Relaxed structures: Fm-3m Ag(111) on Fm-3m Li2Se(111)

9 cells of Ag(111) on 4 of Li2Se(111), with [01-1] along [10-1]; the film is strained by −2.8% and −2.8% in the plane and +2.4% along its normal. The learned potential PET-MAD placed the film on the substrate, for up to three pairs of terminations. DFT then relaxed up to 6 Å on each side of the interface, with the rest of the substrate held and the rest of the film rigid, and the same atoms of each slab alone.

The interface (Ag45Li48Se24), relaxed in r2SCAN+rVV10:
117
Lattice="8.4201 0 0 -4.2101 7.292 0 0 0 44.8" pbc="T T F"
Li 0.002 0.001 7.08
Li 4.212 0.001 7.08
Li -2.103 3.648 7.08
Li 2.107 3.648 7.08
Se 2.106 1.215 7.753
Se 6.316 1.215 7.753
Se 0.001 4.861 7.753
Se 4.211 4.861 7.753
Li 0.004 2.435 8.65
Li 4.214 2.435 8.65
Li -2.101 6.081 8.65
Li 2.109 6.081 8.65
Li 2.104 1.214 10.342
Li 6.314 1.214 10.342
Li -0.001 4.86 10.342
Li 4.209 4.86 10.342
Se -0.003 2.43 11.213
Se 4.207 2.43 11.213
Se -2.108 6.076 11.213
Se 2.102 6.076 11.213
Li 0 0 12.054
Li 4.21 0 12.054
Li -2.105 3.646 12.054
Li 2.105 3.646 12.054
Li 0 2.431 13.773
Li 4.21 2.431 13.773
Li -2.105 6.077 13.773
Li 2.105 6.077 13.773
Se 0 0 14.632
Se 4.21 0 14.632
Se -2.105 3.646 14.632
Se 2.105 3.646 14.632
Li 2.105 1.215 15.492
Li 6.315 1.215 15.492
Li 0 4.861 15.492
Li 4.21 4.861 15.492
Li 0 0 17.211
Li 4.21 0 17.211
Li -2.105 3.646 17.211
Li 2.105 3.646 17.211
Se 2.105 1.215 18.07
Se 6.315 1.215 18.07
Se 0 4.861 18.07
Se 4.21 4.861 18.07
Li 0 2.431 18.929
Li 4.21 2.431 18.929
Li -2.105 6.077 18.929
Li 2.105 6.077 18.929
Li 2.105 1.215 20.648
Li 6.315 1.215 20.648
Li 0 4.861 20.648
Li 4.21 4.861 20.648
Se 0 2.43 21.492
Se 4.208 2.43 21.492
Se -2.106 6.079 21.493
Se 2.104 6.077 21.505
Li 6.313 3.647 22.34
Li -0.001 0.001 22.355
Li 4.207 0.001 22.354
Li 2.102 3.647 22.351
Li -0.001 2.428 24.062
Li 4.206 2.429 24.061
Li -2.108 6.08 24.065
Li 2.103 6.079 24.098
Se 0.001 0.003 24.943
Se 4.204 0.003 24.941
Se 2.102 3.644 24.937
Se 6.313 3.647 24.912
Li 2.103 1.219 25.647
Li 6.31 1.25 25.703
Li -0.032 4.846 25.702
Li 4.233 4.844 25.705
Ag 0.674 0.452 27.978
Ag 3.519 0.452 27.981
Ag 2.097 2.914 27.962
Ag -0.709 2.892 28.094
Ag 4.906 2.892 28.085
Ag -2.111 5.324 28.089
Ag 0.701 5.327 28.245
Ag 3.495 5.327 28.243
Ag 6.308 0.455 28.258
Ag 2.093 1.277 30.403
Ag -0.696 1.28 30.538
Ag 4.883 1.28 30.536
Ag -2.116 3.707 30.527
Ag 0.696 3.692 30.533
Ag 3.493 3.689 30.53
Ag -3.506 6.149 30.533
Ag -0.723 6.151 30.534
Ag 2.095 6.136 30.599
Ag 0.722 2.07 32.919
Ag 3.529 2.07 32.919
Ag 6.336 2.07 32.919
Ag -0.681 4.5 32.919
Ag 2.126 4.5 32.919
Ag 4.932 4.5 32.919
Ag -2.084 6.931 32.919
Ag 0.722 6.931 32.919
Ag 3.529 6.931 32.919
Ag 0.727 0.448 35.322
Ag 3.534 0.448 35.322
Ag 6.341 0.448 35.322
Ag -0.676 2.879 35.322
Ag 2.131 2.879 35.322
Ag 4.937 2.879 35.322
Ag -2.08 5.309 35.322
Ag 0.727 5.309 35.322
Ag 3.534 5.309 35.322
Ag -0.679 1.26 37.741
Ag 2.128 1.26 37.741
Ag 4.935 1.26 37.741
Ag -2.082 3.69 37.741
Ag 0.725 3.69 37.741
Ag 3.532 3.69 37.741
Ag -3.485 6.121 37.741
Ag -0.679 6.121 37.741
Ag 2.128 6.121 37.741

The strained slab of Fm-3m Ag(111) alone (Ag45), relaxed in r2SCAN+rVV10:
45
Lattice="8.4201 0 0 -4.2101 7.292 0 0 0 23.04" pbc="T T F"
Ag 0.698 0.463 6.697
Ag 3.504 0.464 6.697
Ag 6.311 0.464 6.696
Ag -0.706 2.894 6.699
Ag 2.1 2.894 6.698
Ag 4.907 2.894 6.698
Ag -2.109 5.325 6.698
Ag 0.698 5.325 6.697
Ag 3.505 5.325 6.696
Ag -0.705 1.275 9.123
Ag 2.102 1.275 9.121
Ag 4.908 1.274 9.123
Ag -2.109 3.705 9.123
Ag 0.699 3.705 9.122
Ag 3.505 3.706 9.123
Ag -3.512 6.136 9.123
Ag -0.705 6.136 9.123
Ag 2.101 6.136 9.124
Ag 0.696 2.089 11.522
Ag 3.503 2.089 11.522
Ag 6.31 2.089 11.522
Ag -0.707 4.52 11.522
Ag 2.1 4.52 11.522
Ag 4.906 4.52 11.522
Ag -2.11 6.95 11.522
Ag 0.696 6.95 11.522
Ag 3.503 6.95 11.522
Ag 0.701 0.467 13.926
Ag 3.508 0.467 13.926
Ag 6.315 0.467 13.926
Ag -0.702 2.898 13.926
Ag 2.105 2.898 13.926
Ag 4.911 2.898 13.926
Ag -2.106 5.328 13.926
Ag 0.701 5.328 13.926
Ag 3.508 5.328 13.926
Ag -0.705 1.279 16.344
Ag 2.102 1.279 16.344
Ag 4.909 1.279 16.344
Ag -2.108 3.71 16.344
Ag 0.699 3.71 16.344
Ag 3.506 3.71 16.344
Ag -3.511 6.14 16.344
Ag -0.705 6.14 16.344
Ag 2.102 6.14 16.344
